Relaxed structures from a DFT study of the aqueous cleavage of the Zn-O bond of Zn(OH)(H2O)2-OGa(OH)2(H2O) (a cluster model of an oxide of In, Ga, Zn or Sn, such as IGZO or ITO) by water; 3 further explicit waters, hydrolysis

They can include metastable forms and fragments. Learned potentials proposed many of the starting structures.

The reactants' complex (1 Ga, 17 H, 11 O and 1 Zn atoms, singlet), relaxed in B3LYP-D4 in a continuum of water:
30
pbc="F F F"
O 2.234 0.208 -1.551
Ga 1.726 -1.203 -0.454
O 2.326 -0.859 1.295
O 2.328 -2.792 -1.168
O -0.144 -1.161 -0.193
Zn -0.992 -0.051 1.239
O -2.883 -0.052 1.49
O 0.19 -0.71 2.78
O -0.294 1.819 0.82
O 2.242 1.818 1.732
O -1.692 -0.328 -2.303
O 0.058 1.798 -1.831
O -3.962 0.019 -0.907
H 2.59 -0.102 -2.396
H 3.122 -1.357 1.534
H -0.199 1.889 -0.176
H 1.979 -3.554 -0.683
H -3.174 -0.853 1.95
H 0.296 -0.078 3.508
H 1.1 -0.825 2.361
H 0.638 1.903 1.166
H -0.638 -0.99 -1.029
H 2.405 0.854 1.567
H 2.851 2.286 1.141
H -1.861 -0.784 -3.141
H -2.578 -0.198 -1.866
H -0.617 1.14 -2.111
H 0.895 1.261 -1.795
H -3.589 0.003 0.032
H -4.357 0.898 -1.012

The products' complex (1 Ga, 17 H, 11 O and 1 Zn atoms, singlet), relaxed in B3LYP-D4 in a continuum of water:
30
pbc="F F F"
O -1.416 1.543 0.135
Ga -1.24 1.051 1.944
O -2.208 2.323 2.88
O -1.797 -0.71 2.182
O 0.563 0.958 2.426
Zn 1.574 -0.593 -0.83
O 0.004 -1.859 -1.118
O 0.97 1.343 -0.93
O 2.92 -0.629 -2.19
O 1.828 1.401 -3.547
O -2.209 -0.434 -1.495
O 1.857 -0.891 1.147
O -0.195 -2.669 1.45
H -1.877 2.389 0.031
H -2.161 2.175 3.836
H -2.704 -0.85 1.872
H -0.838 -1.353 -1.316
H -0.163 -2.322 -0.258
H 0.032 1.506 -0.607
H 1.06 1.622 -1.87
H 2.33 0.622 -3.167
H 2.974 -1.493 -2.623
H 2.502 2.064 -3.759
H 0.993 1.825 2.387
H -1.985 0.346 -0.918
H -2.286 -0.077 -2.393
H 1.412 -0.13 1.656
H 1.314 -1.677 1.397
H -0.849 -1.98 1.78
H -0.406 -3.502 1.897
